Relaxed point defects in InGa7Sb8 (F-43m)

Each is one defect in a periodic cell, named by the atoms that it adds and removes. Nearby atoms may have rearranged, and its site needn't be the most stable one. Unless it was free, the lattice is the bulk crystal's, which may come from another functional.

One Sb vacancy (Ga28In4Sb31, charge -3), loosely relaxed in r2SCAN+rVV10:
63
Lattice="0 12.3171 0 -12.3171 0 0 0 0 12.3171" pbc="T T T"
Ga -6.141 0.013 0.018
Ga -12.305 6.177 0.019
Ga -3.043 3.071 0.085
Ga -9.247 9.278 0.086
Sb -1.411 1.371 1.288
Sb -10.947 10.911 1.29
Sb -7.725 1.54 1.544
Sb -10.779 4.591 1.543
Sb -4.55 4.614 1.635
Sb -1.516 7.733 1.567
Sb -7.707 7.77 1.638
Sb -4.587 10.801 1.567
Ga -3.005 0.103 3.005
Ga -0.057 2.981 2.978
Ga -12.214 9.314 3.005
Ga -9.335 12.261 2.978
Ga -6.172 3.104 3.078
Ga -9.215 6.144 3.079
Ga -3.039 6.213 3.115
Ga -6.107 9.279 3.118
Sb -10.796 1.521 4.591
Sb -4.544 1.626 4.562
Sb -1.564 4.57 4.554
Sb -10.691 7.773 4.563
Sb -7.75 10.754 4.557
Sb -1.507 10.811 4.585
Sb -7.689 4.629 4.659
Sb -4.554 7.763 4.695
In -6.123 0.024 6.198
Ga -0.001 0.002 6.185
Ga -9.254 3.064 6.161
Ga -3.065 3.131 6.161
In -12.294 6.196 6.197
Ga -6.121 6.196 6.181
Ga -9.188 9.254 6.165
Ga -2.993 9.326 6.242
Sb -1.538 1.596 7.694
Sb -4.598 4.663 7.738
Sb -7.654 7.719 7.738
Sb -10.724 10.782 7.695
Sb -7.785 1.584 7.801
Sb -10.734 4.534 7.801
Sb -1.488 7.865 7.867
Sb -4.454 10.831 7.869
Ga -6.186 3.123 9.253
Ga -9.197 6.134 9.253
Ga -3.032 6.225 9.269
Ga -6.091 9.283 9.269
Ga -9.338 0.057 9.353
Ga -2.916 0.136 9.449
Ga -12.26 2.979 9.352
Ga -12.185 9.404 9.451
Sb -4.646 1.632 10.81
Sb -7.795 4.525 10.794
Sb -1.53 4.622 10.797
Sb -10.688 7.675 10.811
Sb -4.451 7.865 10.794
Sb -7.694 10.787 10.796
Sb -11.102 1.215 11.02
In -1.23 11.091 10.955
Ga -9.391 2.927 12.269
In -6.117 6.204 12.29
Ga -2.857 9.461 12.304

One Sb vacancy (Ga28In4Sb31, charge +1), loosely relaxed in r2SCAN+rVV10:
63
Lattice="0 12.3171 0 -12.3171 0 0 0 0 12.3171" pbc="T T T"
Ga -9.309 3.011 0.017
Ga -3.049 3.065 0.044
In -6.172 6.15 0.012
Ga -9.254 9.272 0.039
Ga -3.367 8.952 0.332
Sb -1.477 1.403 1.359
Sb -10.92 10.841 1.353
Sb -7.7 1.539 1.543
Sb -10.779 4.619 1.545
Sb -4.551 4.571 1.615
Sb -1.482 7.654 1.603
Sb -7.751 7.771 1.615
Sb -4.662 10.839 1.603
Ga -9.33 0.011 2.985
Ga -2.992 0.047 3.047
Ga -12.309 2.992 2.988
Ga -12.273 9.325 3.045
Ga -6.162 3.086 3.085
Ga -3.09 6.145 3.143
Ga -9.232 6.158 3.086
Ga -6.175 9.232 3.14
Sb -4.525 1.604 4.546
Sb -10.714 7.795 4.545
Sb -10.771 1.548 4.609
Sb -1.563 4.533 4.559
Sb -7.689 4.629 4.627
Sb -7.785 10.759 4.557
Sb -1.524 10.794 4.624
Sb -4.601 7.721 4.677
Ga -9.223 3.094 6.149
Ga -12.307 0.017 6.154
In -6.101 0.019 6.166
Ga -3.081 3.094 6.176
In -12.297 6.213 6.162
Ga -6.153 6.167 6.169
Ga -9.222 9.24 6.173
Ga -3.045 9.273 6.195
Sb -1.497 1.565 7.712
Sb -4.592 4.656 7.712
Sb -7.663 7.729 7.712
Sb -10.749 10.83 7.704
Sb -7.726 1.607 7.75
Sb -10.709 4.592 7.751
Sb -1.536 7.865 7.852
Sb -4.443 10.785 7.858
Ga -6.136 3.105 9.217
Ga -9.211 6.181 9.218
Ga -3.005 6.164 9.24
Ga -6.15 9.315 9.235
Ga -9.24 0.065 9.258
Ga -12.253 3.077 9.256
Ga -2.907 0.056 9.393
Ga -12.246 9.394 9.365
Sb -4.566 7.752 10.68
Sb -10.858 1.461 10.798
Sb -4.602 1.563 10.822
Sb -7.786 4.531 10.752
Sb -1.529 4.593 10.779
Sb -10.756 7.714 10.821
Sb -7.721 10.79 10.777
In -0.535 11.797 11.528
Ga -6.181 0.005 12.294
Ga 0.001 6.135 12.294

One Sb vacancy (Ga28In4Sb31, charge -1), relaxed in r2SCAN+rVV10:
63
Lattice="0 12.3171 0 -12.3171 0 0 0 0 12.3171" pbc="T T T"
Ga -3.049 3.058 0.033
Ga -0.022 6.174 0.035
Ga -9.262 9.27 0.033
Ga -6.144 12.296 0.034
Sb -1.476 1.344 1.325
Sb -10.974 10.844 1.327
Sb -7.714 1.542 1.537
Sb -10.774 4.605 1.537
Sb -4.55 4.584 1.617
Sb -1.548 7.718 1.572
Sb -7.735 7.769 1.617
Sb -4.6 10.768 1.572
Ga -3.044 0.045 3.032
Ga -0.012 2.968 2.964
Ga -12.273 9.274 3.033
Ga -9.349 12.305 2.965
Ga -6.171 3.097 3.076
Ga -9.221 6.149 3.076
Ga -3.052 6.175 3.109
Ga -6.142 9.264 3.111
Sb -1.559 4.541 4.546
Sb -7.777 10.758 4.547
Sb -10.782 1.536 4.607
Sb -4.535 1.629 4.566
Sb -10.689 7.784 4.566
Sb -1.525 10.794 4.606
Sb -7.685 4.633 4.651
Sb -4.59 7.726 4.662
Ga -12.315 0.004 6.165
In -6.133 0.036 6.172
Ga -9.236 3.086 6.162
Ga -3.058 3.119 6.176
In -12.282 6.186 6.172
Ga -6.133 6.186 6.178
Ga -9.199 9.259 6.177
Ga -3.04 9.279 6.195
Sb -1.501 1.58 7.711
Sb -4.588 4.664 7.734
Sb -7.655 7.73 7.735
Sb -10.738 10.817 7.712
Sb -7.771 1.592 7.799
Sb -10.728 4.549 7.801
Sb -1.525 7.857 7.852
Sb -4.462 10.794 7.853
Ga -6.16 3.118 9.224
Ga -9.202 6.16 9.225
Ga -9.311 0.071 9.345
Ga -12.249 3.007 9.347
Ga -3.041 6.216 9.277
Ga -6.103 9.277 9.279
Ga -2.891 0.061 9.379
Ga -12.258 9.427 9.379
Sb -4.619 1.558 10.815
Sb -7.763 4.556 10.792
Sb -1.528 4.62 10.794
Sb -10.761 7.7 10.815
Sb -4.426 7.891 10.788
Sb -7.7 10.791 10.793
Sb -11.02 1.298 10.981
In -1.017 11.304 11.346
Ga -9.34 2.978 12.276
In -6.089 6.229 12.288
Ga -2.82 9.496 12.294

One Sb vacancy (Ga28In4Sb31, charge -2, atomic moments summing to 0.6 μB), relaxed in r2SCAN+rVV10:
63
Lattice="0 12.3171 0 -12.3171 0 0 0 0 12.3171" pbc="T T T"
Ga -6.138 0.001 0.027
Ga 0 6.18 0.026
Ga -2.863 9.455 -0.001
Ga -3.036 3.065 0.056
Ga -9.253 9.283 0.057
Sb -1.417 1.353 1.29
Sb -10.966 10.902 1.29
Sb -7.72 1.542 1.54
Sb -10.776 4.598 1.54
Sb -4.547 4.593 1.629
Sb -1.528 7.726 1.576
Sb -7.725 7.771 1.629
Sb -4.592 10.79 1.576
Ga -3.009 0.087 3.011
Ga -0.035 2.976 2.972
Ga -12.232 9.309 3.011
Ga -9.343 12.283 2.972
Ga -6.173 3.099 3.078
Ga -9.22 6.146 3.079
Ga -3.046 6.192 3.114
Ga -6.126 9.271 3.115
Sb -10.787 1.531 4.601
Sb -4.537 1.628 4.565
Sb -1.559 4.557 4.554
Sb -10.69 7.782 4.565
Sb -7.762 10.759 4.553
Sb -1.51 10.809 4.593
Sb -7.685 4.635 4.656
Sb -4.571 7.746 4.679
Ga -12.313 0.006 6.178
In -6.126 0.031 6.187
Ga -9.242 3.077 6.162
Ga -3.063 3.13 6.169
In -12.287 6.193 6.187
Ga -6.125 6.193 6.182
Ga -9.189 9.255 6.17
Ga -3.012 9.307 6.215
Sb -1.519 1.595 7.702
Sb -4.594 4.665 7.741
Sb -7.654 7.723 7.741
Sb -10.724 10.801 7.702
Sb -7.777 1.59 7.803
Sb -10.728 4.542 7.803
Sb -1.505 7.861 7.86
Sb -4.457 10.814 7.86
Ga -6.176 3.124 9.244
Ga -9.195 6.142 9.245
Ga -3.036 6.222 9.275
Ga -6.096 9.282 9.275
Ga -9.328 0.07 9.356
Ga -2.906 0.105 9.408
Ga -12.248 2.99 9.356
Ga -12.213 9.412 9.408
Sb -4.631 1.603 10.812
Sb -7.784 4.534 10.802
Sb -1.524 4.625 10.795
Sb -10.715 7.688 10.813
Sb -4.451 7.868 10.796
Sb -7.693 10.794 10.795
Sb -11.079 1.239 11.02
In -1.189 11.13 11.085
Ga -9.378 2.94 12.268
In -6.11 6.208 12.296

One Ga vacancy (Ga27In4Sb32, charge -3), loosely relaxed in r2SCAN+rVV10:
63
Lattice="0 12.3171 0 -12.3171 0 0 0 0 12.3171" pbc="T T T"
In -0.082 0.071 0.047
Ga -3.04 3.003 0.049
Ga -9.258 9.219 0.022
Ga -3.069 9.236 0
Ga -9.343 3.137 0.106
Ga -12.269 6.06 0.098
Sb -7.714 1.531 1.54
Sb -1.55 7.679 1.544
Sb -4.618 10.778 1.533
Sb -4.558 4.576 1.585
Sb -7.796 7.702 1.626
Sb -10.735 10.756 1.587
Sb -1.4 1.821 1.724
Sb -11.055 4.364 1.791
Ga -2.991 0.084 2.935
Ga -9.347 6.044 3.026
Ga -9.263 0.026 3.148
Ga -6.159 3.081 3.074
Ga -6.165 9.22 3.066
Ga 0 9.238 3.073
Ga -3.039 6.113 3.155
Sb -1.396 4.437 4.335
Sb -4.5 1.618 4.531
Sb -10.84 1.69 4.468
Sb -7.712 4.613 4.628
Sb -10.723 7.738 4.571
Sb -4.615 7.704 4.625
Sb -7.733 10.721 4.575
Sb -1.523 10.832 4.585
In -6.12 0.044 6.116
Ga -12.221 0.078 6.079
Ga -9.265 3.009 6.132
Ga -2.989 3.213 6.066
In -0.083 6.115 6.09
Ga -3.05 9.271 6.129
Ga -6.163 6.159 6.155
Ga -9.238 9.236 6.162
Sb -1.522 1.571 7.642
Sb -10.736 4.572 7.72
Sb -4.613 4.619 7.692
Sb -7.711 7.686 7.714
Sb -1.588 7.758 7.745
Sb -4.561 10.74 7.734
Sb -10.787 10.785 7.688
Sb -7.736 1.582 7.756
Ga -3.052 0.029 9.203
Ga -0.001 3.082 9.237
Ga -3.067 6.151 9.238
Ga -6.16 9.25 9.224
Ga -9.24 12.31 9.239
Ga -6.16 3.089 9.252
Ga -9.257 6.137 9.253
Ga -12.295 9.227 9.25
Sb -10.722 1.587 10.738
Sb -4.569 7.753 10.717
Sb -1.588 10.734 10.718
Sb -4.613 1.533 10.773
Sb -7.79 4.535 10.766
Sb -1.548 4.61 10.798
Sb -10.804 7.655 10.82
Sb -7.713 10.759 10.789
Ga -6.166 0.002 12.312
In -6.171 6.163 12.314

One In vacancy (Ga28In3Sb32, charge -3), relaxed in r2SCAN+rVV10:
63
Lattice="0 12.3171 0 -12.3171 0 0 0 0 12.3171" pbc="T T T"
Ga -3.006 3.014 0.067
Ga -9.306 9.314 0.066
Sb -1.318 1.415 1.319
Sb -10.905 11.002 1.319
Sb -7.713 1.542 1.542
Sb -10.778 4.604 1.544
Sb -1.514 7.753 1.516
Sb -4.564 10.804 1.516
Sb -4.552 4.566 1.588
Sb -7.755 7.768 1.588
Ga -2.963 0.111 2.966
Ga -0.067 3.015 3.006
Ga -3.05 6.188 3.05
Ga -6.13 9.269 3.05
Ga -12.207 9.356 2.965
Ga -9.304 12.256 3.005
Ga -6.164 3.085 3.073
Ga -9.233 6.154 3.073
Sb -4.535 1.599 4.538
Sb -10.719 7.785 4.538
Sb -7.755 10.731 4.549
Sb -10.78 1.54 4.595
Sb -7.709 4.609 4.638
Sb -1.587 4.565 4.552
Sb -4.608 7.711 4.606
Sb -1.514 10.804 4.568
Ga -3.051 9.267 6.129
Ga -12.313 0.005 6.159
In -6.156 0.025 6.155
Ga -9.258 3.06 6.182
Ga -3.069 3.085 6.167
In -12.292 6.163 6.155
Ga -6.151 6.168 6.152
Ga -9.233 9.25 6.168
Sb -1.542 1.539 7.716
Sb -4.636 4.609 7.71
Sb -7.709 7.682 7.711
Sb -10.779 10.778 7.717
Sb -7.808 1.548 7.808
Sb -10.771 4.51 7.809
Sb -1.589 7.766 7.754
Sb -4.552 10.729 7.754
Ga -3.072 6.152 9.235
Ga -6.166 9.247 9.236
Ga -6.181 3.059 9.258
Ga -9.26 6.137 9.258
Ga -0.069 9.312 9.303
Ga -3.007 12.251 9.303
Ga -9.387 0.056 9.388
Ga -12.264 2.931 9.388
Sb -4.536 7.782 10.721
Sb -4.594 1.537 10.78
Sb -7.807 4.51 10.769
Sb -1.542 4.603 10.781
Sb -10.781 7.726 10.78
Sb -7.715 10.777 10.78
Sb -1.32 10.999 10.902
Sb -11.108 1.21 11.112
Ga -2.964 9.354 12.209
Ga -6.157 0.004 12.316
Ga -9.385 2.934 12.263
Ga -12.314 6.161 12.315
In -6.157 6.163 12.293

One interstitial Sb atom (Ga28In4Sb33, charge +1), loosely relaxed in r2SCAN+rVV10:
65
Lattice="0 12.3171 0 -12.3171 0 0 0 0 12.3171" pbc="T T T"
Ga -9.216 3.068 0.015
Ga -6.078 12.301 0.036
Sb -4.618 10.365 1.263
Sb -10.787 4.599 1.517
Sb -4.581 4.644 1.531
Sb -1.494 7.654 1.511
Sb -7.66 1.564 1.574
Sb -1.552 1.635 1.617
Sb -7.794 7.722 1.565
Sb -10.719 10.734 1.581
Sb -4.241 1.268 2.519
Ga -2.95 11.485 2.93
Ga -9.365 6.226 3.045
Ga -12.286 9.208 3.044
Ga -9.252 0.038 3.055
Ga -12.283 3.112 3.137
Ga -6.396 3.44 3.079
Ga -3.101 6.192 3.05
Ga -6.188 9.17 3.053
Sb -1.55 4.66 4.544
Sb -7.693 10.788 4.492
Sb -10.751 1.56 4.642
Sb -4.637 7.683 4.618
Sb -10.683 7.85 4.566
Sb -7.905 4.809 4.682
Sb -1.401 10.613 4.742
Sb -4.85 2.285 4.967
In -6.104 0.082 6.069
In -12.245 6.222 6.134
Ga -9.151 9.319 6.14
Ga -12.278 0.038 6.177
Ga -9.227 3.073 6.216
Ga -6.186 6.19 6.176
Ga -3.101 9.164 6.195
Ga -2.879 3.295 6.336
Sb -1.498 1.541 7.735
Sb -4.646 4.655 7.739
Sb -7.699 7.742 7.707
Sb -10.746 10.792 7.688
Sb -4.558 10.772 7.679
Sb -7.752 1.558 7.779
Sb -10.732 4.578 7.757
Sb -1.577 7.722 7.761
Ga -3.109 0.023 9.212
Ga -3.1 6.15 9.203
Ga -9.248 6.185 9.224
Ga -12.289 9.239 9.199
Ga -6.19 9.34 9.185
Ga -9.278 0.022 9.275
Ga -12.303 3.109 9.261
Ga -6.172 3.066 9.254
Sb -4.604 7.736 10.561
Sb -1.615 10.702 10.648
Sb -7.778 4.568 10.708
Sb -1.531 4.677 10.733
Sb -10.762 1.614 10.776
Sb -4.596 1.559 10.79
Sb -10.766 7.723 10.773
Sb -7.694 10.837 10.784
Ga -2.981 8.997 12.106
In -6.172 6.217 12.232
Ga -3.022 3.141 12.27
Ga -12.282 6.142 12.283
Ga -9.217 9.263 12.291
In -0.043 12.238 12.285

One interstitial Sb atom (Ga28In4Sb33, charge +3), relaxed in r2SCAN+rVV10:
65
Lattice="0 12.3171 0 -12.3171 0 0 0 0 12.3171" pbc="T T T"
Ga -0.036 6.184 0.026
Ga -6.134 12.282 0.026
In -12.313 0.002 0.074
Ga -3.009 9.311 0.082
Sb -7.609 4.696 1.548
Sb -7.719 1.457 1.594
Sb -1.611 1.593 1.636
Sb -10.86 4.603 1.595
Sb -4.54 4.554 1.641
Sb -1.547 7.698 1.593
Sb -7.759 7.773 1.642
Sb -10.721 10.704 1.636
Sb -4.622 10.77 1.593
Ga -0.036 9.265 3.119
Ga -3.053 12.28 3.118
Ga -0.034 3.034 3.17
Ga -3.082 6.205 3.165
Ga -6.11 9.232 3.166
Ga -9.282 12.28 3.174
Ga -6.062 2.924 3.253
Ga -9.391 6.253 3.251
Sb -1.612 4.565 4.609
Sb -7.748 10.704 4.61
Sb -10.814 1.502 4.689
Sb -4.461 1.512 4.702
Sb -7.714 4.603 4.738
Sb -4.611 7.703 4.703
Sb -10.801 7.857 4.701
Sb -1.545 10.772 4.673
Ga -9.29 3.025 6.224
In 0 6.126 6.201
Ga -6.135 6.179 6.229
Ga -3.068 9.242 6.211
In -6.188 12.311 6.205
Ga -0.024 12.291 6.225
Ga -3.05 3.097 6.253
Ga -9.219 9.268 6.253
Sb -7.697 7.689 7.75
Sb -1.539 1.533 7.751
Sb -7.761 1.584 7.806
Sb -10.728 4.557 7.807
Sb -4.627 4.62 7.754
Sb -1.565 7.753 7.768
Sb -4.557 10.746 7.766
Sb -10.785 10.776 7.752
Ga -3.024 6.133 9.223
Ga -6.186 9.294 9.218
Ga -6.122 3.036 9.27
Ga -0.041 3.091 9.266
Ga -9.278 6.196 9.272
Ga -0.011 9.245 9.271
Ga -9.23 12.275 9.269
Ga -3.07 12.306 9.27
Sb -4.378 7.942 10.598
Sb -10.798 1.521 10.677
Sb -7.755 4.56 10.745
Sb -4.621 1.496 10.804
Sb -1.553 4.621 10.83
Sb -10.819 7.694 10.806
Sb -7.696 10.763 10.83
Sb -1.56 10.756 10.761
In -5.933 6.384 12.116
Ga -9.365 2.958 12.275
Ga -3.084 3.028 12.303
Ga -9.285 9.228 12.307

One interstitial Sb atom (Ga28In4Sb33, charge -1), relaxed in r2SCAN+rVV10:
65
Lattice="0 12.3171 0 -12.3171 0 0 0 0 12.3171" pbc="T T T"
Ga -9.218 9.163 0.026
In -12.303 12.262 0.007
In -6.128 6.089 0.059
Sb -10.907 4.55 1.43
Sb -7.741 1.488 1.515
Sb -4.467 4.446 1.541
Sb -1.581 7.716 1.522
Sb -4.689 10.751 1.536
Sb -1.619 1.524 1.567
Sb -10.74 10.663 1.591
Sb -7.806 7.626 1.666
Ga -6.112 2.921 3.011
Ga -9.69 6.251 2.985
Ga -3.18 0.009 3.063
Ga -0.067 3.044 3.06
Ga -3.088 6.155 3.071
Ga -6.195 9.189 3.1
Ga -0.228 9.409 3.056
Ga -9.272 12.271 3.066
Sb -6.623 5.246 3.944
Sb -10.999 7.968 4.534
Sb -10.822 1.495 4.572
Sb -4.563 1.582 4.596
Sb -1.575 4.585 4.579
Sb -4.456 7.858 4.64
Sb -7.765 10.717 4.574
Sb -1.598 10.949 4.637
Sb -8.983 5.338 5.304
Ga -9.278 9.209 6.125
Ga -12.297 0.025 6.187
Ga -9.419 2.966 6.227
Ga -3.041 3.074 6.166
In -12.267 6.135 6.217
Ga -5.827 6.216 6.227
Ga -2.992 9.362 6.2
In -6.135 12.277 6.172
Sb -7.734 7.577 7.612
Sb -1.578 1.491 7.729
Sb -7.751 1.589 7.718
Sb -10.778 10.766 7.697
Sb -4.52 4.583 7.782
Sb -1.607 7.75 7.759
Sb -4.62 10.662 7.811
Sb -10.892 4.413 7.929
Ga -9.262 0.011 9.217
Ga -6.186 3.084 9.227
Ga -9.307 6.104 9.225
Ga -6.316 9.175 9.227
Ga -0.025 9.238 9.234
Ga -3.108 6.2 9.295
Ga -3.143 12.279 9.253
Ga -0.173 3.02 9.37
Sb -10.764 1.567 10.726
Sb -7.761 4.573 10.732
Sb -4.661 7.766 10.739
Sb -1.625 10.709 10.736
Sb -4.66 1.526 10.767
Sb -1.604 4.666 10.812
Sb -10.784 7.706 10.761
Sb -7.764 10.773 10.775
Ga -3.043 3.012 12.256
Ga -9.251 3.056 12.286
Ga -0.037 6.187 12.28
Ga -3.139 9.227 12.311
Ga -6.202 12.285 12.288

One interstitial Sb atom (Ga28In4Sb33, charge +2, atomic moments summing to 0.5 μB), loosely relaxed in r2SCAN+rVV10:
65
Lattice="0 12.3171 0 -12.3171 0 0 0 0 12.3171" pbc="T T T"
Ga -3.086 3.033 0.008
Ga -0.055 6.182 0.023
Ga -9.281 9.229 0.008
Ga -6.133 12.261 0.022
In -12.313 0.002 0.067
Ga -3.027 9.288 0.068
Sb -7.701 1.442 1.586
Sb -1.6 1.591 1.635
Sb -10.873 4.615 1.587
Sb -7.687 4.627 1.585
Sb -4.537 4.575 1.625
Sb -1.555 7.701 1.592
Sb -7.738 7.777 1.625
Sb -10.724 10.715 1.635
Sb -4.615 10.76 1.592
Ga -0.036 9.267 3.113
Ga -3.049 12.28 3.114
Ga -6.059 2.954 3.243
Ga -0.031 3.038 3.167
Ga -3.084 6.193 3.165
Ga -9.36 6.257 3.243
Ga -6.123 9.232 3.165
Ga -9.279 12.284 3.168
Sb -1.6 4.569 4.611
Sb -7.747 10.716 4.611
Sb -10.801 1.516 4.684
Sb -4.459 1.523 4.689
Sb -4.616 7.7 4.7
Sb -10.793 7.858 4.689
Sb -1.545 10.771 4.675
Sb -7.697 4.619 4.756
In -6.181 0.002 6.2
Ga -9.278 3.038 6.224
Ga -3.045 3.097 6.248
In -12.314 6.136 6.2
Ga -3.077 9.24 6.209
Ga -9.219 9.271 6.249
Ga -0.017 12.3 6.217
Ga -6.133 6.183 6.26
Sb -1.54 1.53 7.751
Sb -7.754 1.59 7.798
Sb -10.726 4.563 7.799
Sb -4.619 4.614 7.76
Sb -7.702 7.698 7.76
Sb -1.568 7.755 7.765
Sb -4.561 10.747 7.767
Sb -10.787 10.776 7.751
Ga -3.028 6.134 9.226
Ga -6.181 9.287 9.227
Ga -6.128 3.038 9.278
Ga -0.039 3.096 9.259
Ga -9.279 6.19 9.278
Ga -0.012 9.242 9.274
Ga -9.219 12.276 9.259
Ga -3.073 12.303 9.275
Sb -4.402 7.912 10.605
Sb -10.794 1.521 10.667
Sb -7.741 4.576 10.74
Sb -4.617 1.5 10.81
Sb -1.561 4.616 10.824
Sb -10.816 7.699 10.812
Sb -1.565 10.75 10.765
Sb -7.7 10.755 10.824
In -5.957 6.356 12.158
Ga -9.355 2.962 12.267

One interstitial In atom (Ga28In5Sb32, charge +3), relaxed in r2SCAN+rVV10:
65
Lattice="0 12.3171 0 -12.3171 0 0 0 0 12.3171" pbc="T T T"
Ga -6.18 0.01 0.015
Ga -12.295 6.206 0.001
Ga -9.189 9.197 0.026
Ga -9.221 3.116 0.079
Ga -3.055 9.28 0.077
Sb -1.342 1.37 1.398
Sb -10.768 4.688 1.548
Sb -4.686 4.709 1.546
Sb -7.69 1.55 1.563
Sb -7.688 7.681 1.568
Sb -1.522 7.717 1.552
Sb -10.696 10.692 1.592
Sb -4.646 10.81 1.555
In -3.084 2.899 2.934
Ga -12.209 3.024 3.018
Ga -9.273 0.044 3.057
Ga -6.268 3.145 3.148
Ga -9.226 6.193 3.091
Ga -3.136 6.288 3.098
Ga -6.141 9.21 3.053
Ga -0.037 9.288 3.07
Ga -3.045 12.258 3.094
Sb -10.707 7.835 4.518
Sb -7.844 10.65 4.464
Sb -1.623 4.599 4.595
Sb -10.774 1.529 4.663
Sb -7.756 4.677 4.687
Sb -4.661 7.751 4.68
Sb -1.532 10.788 4.677
Sb -4.719 1.56 4.771
In -12.158 6.203 6.141
Ga -12.316 0.011 6.195
Ga -9.216 3.05 6.185
Ga -6.189 6.197 6.196
Ga -3.07 9.234 6.184
Ga -9.258 9.259 6.211
In -6.312 12.05 6.209
Ga -3.115 3.114 6.309
Sb -1.527 1.543 7.74
Sb -7.708 1.551 7.73
Sb -10.725 4.532 7.75
Sb -7.71 7.731 7.73
Sb -1.581 7.672 7.684
Sb -10.786 10.804 7.732
Sb -4.665 4.683 7.763
Sb -4.542 10.712 7.789
Ga -6.141 3.049 9.23
Ga -9.273 6.18 9.208
Ga -12.31 9.167 9.168
Ga -9.231 0.026 9.258
Ga -3.099 0.046 9.254
Ga -0.032 3.113 9.258
Ga -3.085 6.192 9.253
Ga -6.183 9.272 9.27
Sb -7.83 4.501 10.64
Sb -1.653 10.632 10.62
Sb -10.678 1.691 10.716
Sb -4.506 7.843 10.727
Sb -4.64 1.54 10.818
Sb -1.521 4.693 10.786
Sb -10.764 7.718 10.775
Sb -7.718 10.796 10.809
In -6.256 6.22 12.04
In -12.085 12.043 11.984
Ga -2.991 3.05 12.244

One interstitial In atom (Ga28In5Sb32, charge +2, atomic moments summing to 0.6 μB), relaxed in r2SCAN+rVV10:
65
Lattice="0 12.3171 0 -12.3171 0 0 0 0 12.3171" pbc="T T T"
Ga -9.219 3.103 0.035
Ga -9.231 9.234 0.01
Ga -3.06 9.26 0.038
Sb -1.453 1.435 1.463
Sb -7.705 1.528 1.531
Sb -10.767 4.646 1.531
Sb -4.698 4.693 1.474
Sb -1.517 7.713 1.531
Sb -4.637 10.774 1.532
Sb -7.756 7.746 1.596
Sb -10.715 10.712 1.598
In -3.111 3.019 3.041
Ga -9.253 0.018 3.067
Ga -12.237 3.055 3.06
Ga -6.248 3.094 3.101
Ga -9.231 6.149 3.079
Ga -3.098 6.239 3.067
Ga -6.142 9.217 3.064
Ga -0.022 9.261 3.074
Ga -3.085 12.236 3.107
Sb -10.695 7.796 4.512
Sb -7.8 10.673 4.508
Sb -10.762 1.522 4.642
Sb -4.637 7.713 4.643
Sb -4.71 1.475 4.736
Sb -7.718 4.653 4.654
Sb -1.51 4.65 4.653
Sb -1.518 10.768 4.656
Ga -9.233 3.076 6.151
Ga -6.166 6.178 6.181
In -12.173 6.288 6.236
Ga -9.248 9.235 6.184
Ga -3.074 9.229 6.154
Ga -12.299 12.312 6.181
Ga -3.089 3.083 6.257
In -6.334 12.122 6.284
Sb -1.52 1.525 7.72
Sb -4.637 4.65 7.73
Sb -7.702 7.705 7.712
Sb -1.603 7.742 7.75
Sb -10.774 10.779 7.716
Sb -7.765 1.603 7.764
Sb -10.716 4.55 7.751
Sb -4.544 10.7 7.771
Ga -3.088 0.017 9.234
Ga -6.139 3.064 9.229
Ga -0.02 3.1 9.229
Ga -9.254 6.163 9.225
Ga -3.072 6.152 9.246
Ga -12.314 9.215 9.219
Ga -9.24 0.002 9.253
Ga -6.171 9.243 9.252
Sb -10.685 1.672 10.699
Sb -7.781 4.533 10.676
Sb -4.505 7.804 10.707
Sb -1.621 10.688 10.677
Sb -4.633 1.523 10.776
Sb -1.512 4.651 10.775
Sb -10.766 7.709 10.773
Sb -7.705 10.779 10.787
In -6.295 6.303 12.114
In -12.147 12.164 12.101
Ga -3.062 3.08 12.24
Ga -12.294 6.184 12.309
Ga -6.168 12.311 12.312

Sb in place of one In atom (Ga28In3Sb33, charge +1, atomic moments summing to 0.5 μB), relaxed in r2SCAN+rVV10:
64
Lattice="0 12.3171 0 -12.3171 0 0 0 0 12.3171" pbc="T T T"
Ga -9.214 3.102 0.047
Ga -0.004 6.158 0.003
Ga -3.092 9.224 0.041
Ga -6.158 12.312 0.003
Sb -7.686 1.536 1.544
Sb -10.782 4.63 1.543
Sb -1.548 7.68 1.548
Sb -4.637 10.767 1.547
Sb -1.643 1.665 1.639
Sb -4.576 4.575 1.595
Sb -7.744 7.741 1.595
Sb -10.651 10.677 1.637
Ga -9.21 0.029 3.11
Ga -12.289 3.106 3.111
Ga -6.165 3.086 3.08
Ga -9.232 6.149 3.08
Ga -3.093 6.15 3.091
Ga -6.168 9.223 3.091
Ga -0.041 9.222 3.093
Ga -3.096 12.273 3.094
Sb -4.551 1.609 4.549
Sb -10.707 7.765 4.549
Sb -10.779 1.538 4.631
Sb -7.697 4.619 4.622
Sb -1.596 4.574 4.574
Sb -4.626 7.692 4.623
Sb -7.742 10.722 4.574
Sb -1.549 10.766 4.635
In -6.145 0.009 6.143
In -12.309 6.174 6.142
Ga -9.236 3.082 6.158
Ga -3.083 3.086 6.163
Ga -6.162 6.155 6.16
Ga -9.229 9.232 6.161
Ga -3.093 9.224 6.164
Ga -0.005 12.311 6.155
Sb -1.545 1.536 7.682
Sb -7.747 1.593 7.744
Sb -10.724 4.571 7.743
Sb -4.623 4.62 7.696
Sb -7.696 7.693 7.696
Sb -1.596 7.741 7.741
Sb -4.575 10.721 7.741
Sb -10.781 10.768 7.679
Ga -3.113 0.031 9.207
Ga -6.161 3.081 9.232
Ga -0.05 3.102 9.212
Ga -9.233 6.154 9.231
Ga -3.082 6.151 9.23
Ga -12.287 9.203 9.206
Ga -6.162 9.232 9.229
Ga -9.211 12.259 9.209
Sb -10.647 1.662 10.645
Sb -1.638 10.679 10.649
Sb -7.745 4.57 10.721
Sb -4.547 7.767 10.708
Sb -4.634 1.539 10.777
Sb -1.545 4.631 10.78
Sb -10.778 7.681 10.775
Sb -7.682 10.768 10.78
Sb -12.302 0.016 12.3
Ga -3.114 3.108 12.286
In -6.144 6.174 12.307
Ga -9.21 9.203 12.285
